Relaxed crystal structures

Cs3Fe2Cl9 (R3m), relaxed in r2SCAN+rVV10:
{"group": "R3m", "cell": {"a": 7.18, "c": 26.312}, "sites": [["Cs", "3a", 0, 0, 0.3333], ["Cs", "3a", 0, 0, 0.7778], ["Cs", "3a", 0, 0, 0.5539], ["Fe", "3a", 0, 0, 0.0667], ["Fe", "3a", 0, 0, 0.937], ["Cl", "9b", 0.8488, 0.1512, 0.0013], ["Cl", "9b", 0.1605, 0.8395, 0.1082], ["Cl", "9b", 0.1585, 0.8415, 0.8933]]}

Cs3FeS3 (C2/m), relaxed in r2SCAN+rVV10:
{"group": "C2/m", "cell": {"a": 8.917, "b": 13.153, "c": 8.336, "beta": 106.58}, "sites": [["Cs", "4g", 0, 0.2756, 0], ["Cs", "4h", 0, 0.1726, 0.5], ["Cs", "4i", 0.6154, 0, 0.352], ["Fe", "4i", 0.1481, 0, 0.1444], ["S", "4i", 0.1119, 0, 0.8598], ["S", "8j", 0.2758, 0.1381, 0.2737]]}

Cs7Fe4Te8 (R3m), relaxed in r2SCAN+rVV10:
{"group": "R3m", "cell": {"a": 13.239, "c": 15.345}, "sites": [["Cs", "3a", 0, 0, 0], ["Cs", "9b", 0.1629, 0.8371, 0.2995], ["Cs", "9b", 0.1681, 0.8319, 0.7946], ["Fe", "3a", 0, 0, 0.5938], ["Fe", "9b", 0.2677, 0.7323, 0.0939], ["Te", "3a", 0, 0, 0.2827], ["Te", "3a", 0, 0, 0.7567], ["Te", "9b", 0.1054, 0.8946, 0.5319], ["Te", "9b", 0.1588, 0.8412, 0.0423]]}

Cs4FeS2I2 (Immm), relaxed in r2SCAN+rVV10:
{"group": "Immm", "cell": {"a": 9.299, "b": 9.311, "c": 16.931}, "sites": [["Cs", "16o", 0.2545, 0.2765, 0.1367], ["Fe", "4i", 0, 0, 0.0785], ["S", "4i", 0, 0, 0.2083], ["S", "4e", 0.1934, 0, 0], ["I", "2c", 0.5, 0.5, 0], ["I", "2d", 0.5, 0, 0.5], ["I", "4j", 0.5, 0, 0.2316]]}

Cs4FeTe2I2 (Immm), relaxed in r2SCAN+rVV10:
{"group": "Immm", "cell": {"a": 9.326, "b": 9.789, "c": 17.792}, "sites": [["Cs", "16o", 0.2557, 0.2896, 0.1388], ["Fe", "4i", 0, 0, 0.0783], ["Te", "4i", 0, 0, 0.2202], ["Te", "4e", 0.2294, 0, 0], ["I", "2c", 0.5, 0.5, 0], ["I", "2d", 0.5, 0, 0.5], ["I", "4j", 0.5, 0, 0.2303]]}

Cs4FeN2I2 (Immm), relaxed in r2SCAN+rVV10:
{"group": "Immm", "cell": {"a": 9.321, "b": 8.913, "c": 17.472}, "sites": [["Cs", "16o", 0.2387, 0.248, 0.1263], ["Fe", "4i", 0, 0, 0.0656], ["N", "4i", 0, 0, 0.1584], ["N", "4e", 0.142, 0, 0], ["I", "2c", 0.5, 0.5, 0], ["I", "2d", 0.5, 0, 0.5], ["I", "4j", 0.5, 0, 0.2402]]}

Cs4FeO2I2 (Immm), relaxed in r2SCAN+rVV10:
{"group": "Immm", "cell": {"a": 9.288, "b": 8.742, "c": 17.753}, "sites": [["Cs", "16o", 0.2361, 0.2422, 0.1273], ["Fe", "4i", 0, 0, 0.066], ["O", "4i", 0, 0, 0.1655], ["O", "4e", 0.1589, 0, 0], ["I", "2c", 0.5, 0.5, 0], ["I", "2d", 0.5, 0, 0.5], ["I", "4j", 0.5, 0, 0.2422]]}

Cs3FeSe3 (C2/m), relaxed in r2SCAN+rVV10:
{"group": "C2/m", "cell": {"a": 9.204, "b": 13.389, "c": 8.748, "beta": 106.31}, "sites": [["Cs", "4g", 0, 0.2783, 0], ["Cs", "4h", 0, 0.1681, 0.5], ["Cs", "4i", 0.614, 0, 0.3556], ["Fe", "4i", 0.1471, 0, 0.1461], ["Se", "4i", 0.1197, 0, 0.8624], ["Se", "8j", 0.2764, 0.1428, 0.2772]]}

Cs4FeSe2I2 (Immm), relaxed in r2SCAN+rVV10:
{"group": "Immm", "cell": {"a": 9.295, "b": 9.473, "c": 17.156}, "sites": [["Cs", "16o", 0.2565, 0.2824, 0.138], ["Fe", "4i", 0, 0, 0.0797], ["Se", "4i", 0, 0, 0.2155], ["Se", "4e", 0.2073, 0, 0], ["I", "2c", 0.5, 0.5, 0], ["I", "2d", 0.5, 0, 0.5], ["I", "4j", 0.5, 0, 0.2303]]}

Cs4FeS2I2 (Immm), relaxed in r2SCAN:
{"group": "Immm", "cell": {"a": 9.485, "b": 9.424, "c": 17.349}, "sites": [["Cs", "16o", 0.2514, 0.2726, 0.1357], ["Fe", "4i", 0, 0, 0.0765], ["S", "4i", 0, 0, 0.2029], ["S", "4e", 0.19, 0, 0], ["I", "2c", 0.5, 0.5, 0], ["I", "2d", 0.5, 0, 0.5], ["I", "4j", 0.5, 0, 0.233]]}

Cs4FeS2I2 (Cmmm), relaxed in r2SCAN+rVV10:
{"group": "Cmmm", "cell": {"a": 16.844, "b": 9.32, "c": 9.359}, "sites": [["Cs", "16r", 0.1378, 0.2795, 0.241], ["Fe", "4g", 0.0786, 0, 0], ["S", "4g", 0.2094, 0, 0], ["S", "4k", 0, 0, 0.1917], ["I", "2b", 0.5, 0, 0], ["I", "2c", 0.5, 0, 0.5], ["I", "4h", 0.2267, 0, 0.5]]}

Cs4FeS2I2 (C2/m), relaxed in r2SCAN+rVV10:
{"group": "C2/m", "cell": {"a": 13.013, "b": 9.295, "c": 12.677, "beta": 97.81}, "sites": [["Cs", "4e", 0.25, 0.25, 0], ["Cs", "4f", 0.25, 0.25, 0.5], ["Cs", "8j", -0.0264, 0.255, 0.2617], ["Fe", "4i", 0.0733, 0, 0.0852], ["S", "4i", 0.1979, 0, 0.2193], ["S", "4g", 0, 0.1918, 0], ["I", "2c", 0, 0, 0.5], ["I", "2d", 0, 0.5, 0.5], ["I", "4i", 0.7232, 0, 0.2464]]}
